Relaxed structures from a DFT study of the C11b WSi2(110) / 7.1 C atoms per nm² / C11b WSi2(110) junction

They can include metastable forms and reference structures, such as a clean host or a free molecule. Learned potentials proposed many of the starting structures, and made any amorphous part.

One of the parted halves (C5Si46W23), relaxed in r2SCAN with the first 24 atoms held:
74
Lattice="9.0292 0 0 4.4599 7.8509 0 0 0 36" pbc="T T F"
Si 1.12 0.801 24.689
Si 5.635 0.801 24.689
W 3.379 2.115 24.689
W 7.893 2.115 24.689
Si 5.637 3.43 24.689
Si 10.151 3.43 24.689
Si 3.35 4.727 24.689
Si 7.865 4.727 24.689
W 5.608 6.041 24.689
W 10.123 6.041 24.689
Si 7.867 7.355 24.689
Si 12.381 7.355 24.689
W 4.521 0.153 26.96
W 9.035 0.153 26.96
Si 2.265 1.467 26.96
Si 6.779 1.467 26.96
Si 4.492 2.764 26.96
Si 9.007 2.764 26.96
W 6.751 4.078 26.96
W 11.265 4.078 26.96
Si 4.495 5.393 26.96
Si 9.009 5.393 26.96
Si 6.722 6.689 26.96
Si 11.237 6.689 26.96
C 8.722 4.013 15.011
C 4.304 6.054 15.014
C 5.643 6.271 15.114
C 7.979 5.144 15.222
Si 3.178 4.603 15.37
C 6.542 5.173 15.353
Si 1.3 0.528 15.549
Si 5.839 3.319 15.538
Si 12.134 7.349 15.545
Si 5.53 0.639 15.61
Si 10.247 3.168 15.598
W 8.001 1.977 15.729
W 3.448 2.124 15.685
W 9.922 5.824 15.732
Si 2.296 1.404 17.789
Si 6.757 1.433 17.833
Si 4.526 2.787 17.815
Si 9.029 2.771 17.846
Si 11.24 6.683 17.818
W 9.034 0.151 17.936
W 6.745 4.094 17.882
W 11.32 4.088 17.857
Si 4.506 5.417 17.941
Si 8.981 5.417 17.917
Si 6.697 6.693 17.937
W 4.531 0.17 17.966
Si 1.139 0.804 20.137
Si 5.639 0.798 20.123
W 7.903 2.114 20.142
Si 5.635 3.423 20.111
Si 10.16 3.422 20.128
Si 3.358 4.727 20.141
Si 12.371 7.346 20.147
W 3.377 2.127 20.163
Si 7.866 4.72 20.157
W 5.614 6.039 20.203
W 10.123 6.018 20.166
Si 7.859 7.353 20.161
W 4.525 0.151 22.427
W 9.034 0.155 22.427
Si 2.262 1.466 22.413
Si 6.776 1.464 22.41
Si 4.498 2.763 22.408
Si 9.013 2.764 22.406
W 6.75 4.071 22.431
W 11.264 4.077 22.429
Si 4.488 5.386 22.424
Si 9.006 5.387 22.416
Si 6.729 6.692 22.432
Si 11.242 6.691 22.422

One of the parted halves (CSi32W16), relaxed in r2SCAN with the first 24 atoms held:
49
Lattice="9.0292 0 0 4.4599 7.8509 0 0 0 36" pbc="T T F"
Si 1.114 0.648 6.5
Si 5.629 0.648 6.5
W 3.372 1.963 6.5
W 7.887 1.963 6.5
Si 5.631 3.277 6.5
Si 10.145 3.277 6.5
Si 3.344 4.574 6.5
Si 7.858 4.574 6.5
W 5.602 5.888 6.5
W 10.117 5.888 6.5
Si 7.861 7.203 6.5
Si 12.375 7.203 6.5
W 0 0 8.771
W 4.515 0 8.771
Si 2.258 1.314 8.771
Si 6.773 1.314 8.771
Si 4.486 2.611 8.771
Si 9.001 2.611 8.771
W 2.23 3.925 8.771
W 6.745 3.925 8.771
Si 4.488 5.24 8.771
Si 9.003 5.24 8.771
Si 6.716 6.536 8.771
Si 11.231 6.536 8.771
Si 1.112 0.659 11.047
W 3.384 1.955 11.007
W 7.875 1.97 11.006
Si 10.146 3.265 11.047
Si 3.363 4.579 11.043
W 5.596 5.896 11.013
W 10.123 5.88 11.015
Si 12.356 7.196 11.043
Si 5.635 0.643 11.077
Si 5.623 3.281 11.079
Si 7.87 4.577 11.066
Si 7.848 7.199 11.066
W 8.95 0.039 13.167
W 2.309 3.884 13.167
W 6.807 3.994 13.222
W 8.912 7.779 13.22
Si 2.26 1.351 13.343
Si 6.742 1.372 13.334
Si 4.516 2.551 13.336
Si 8.998 2.571 13.344
Si 9.245 5.078 13.38
Si 4.47 5.27 13.376
Si 11.251 6.503 13.378
Si 6.475 6.698 13.381
C 7.861 5.889 14.145

One of the parted halves (C4Si46W23), relaxed in r2SCAN with the first 24 atoms held:
73
Lattice="9.0292 0 0 4.4599 7.8509 0 0 0 36" pbc="T T F"
Si 1.12 0.801 24.689
Si 5.635 0.801 24.689
W 3.379 2.115 24.689
W 7.893 2.115 24.689
Si 5.637 3.43 24.689
Si 10.151 3.43 24.689
Si 3.35 4.727 24.689
Si 7.865 4.727 24.689
W 5.608 6.041 24.689
W 10.123 6.041 24.689
Si 7.867 7.355 24.689
Si 12.381 7.355 24.689
W 4.521 0.153 26.96
W 9.035 0.153 26.96
Si 2.265 1.467 26.96
Si 6.779 1.467 26.96
Si 4.492 2.764 26.96
Si 9.007 2.764 26.96
W 6.751 4.078 26.96
W 11.265 4.078 26.96
Si 4.495 5.393 26.96
Si 9.009 5.393 26.96
Si 6.722 6.689 26.96
Si 11.237 6.689 26.96
C 6.97 6.092 14.694
C 8.277 6.214 14.736
C 5.706 6.647 14.803
C 4.468 6.107 15.043
Si 3.273 4.633 15.365
Si 1.16 0.783 15.469
Si 5.586 0.741 15.641
Si 10.143 3.358 15.616
Si 12.184 7.335 15.578
W 7.927 1.972 15.731
W 3.394 2.099 15.684
Si 7.768 4.507 15.692
W 10.03 5.947 15.693
Si 2.285 1.412 17.784
Si 6.729 1.472 17.849
Si 4.517 2.793 17.827
Si 4.559 5.406 17.831
W 9.023 0.18 17.918
Si 9.037 2.776 17.859
W 11.301 4.105 17.856
Si 8.973 5.414 17.856
Si 6.692 6.673 17.914
Si 11.259 6.682 17.855
W 4.524 0.156 17.954
W 6.776 4.075 17.981
Si 1.137 0.808 20.136
Si 5.635 0.798 20.126
Si 10.161 3.432 20.126
Si 3.368 4.737 20.117
Si 7.875 4.726 20.144
Si 12.375 7.347 20.141
W 3.378 2.132 20.158
W 7.905 2.104 20.155
Si 5.622 3.422 20.165
W 5.611 6.05 20.196
W 10.131 6.031 20.174
Si 7.859 7.355 20.156
W 4.521 0.154 22.431
W 9.034 0.156 22.428
Si 2.261 1.467 22.413
Si 6.775 1.464 22.409
Si 4.494 2.764 22.415
Si 9.013 2.767 22.409
W 6.752 4.075 22.434
W 11.265 4.077 22.425
Si 4.487 5.388 22.422
Si 9.005 5.391 22.417
Si 6.728 6.693 22.422
Si 11.242 6.692 22.414
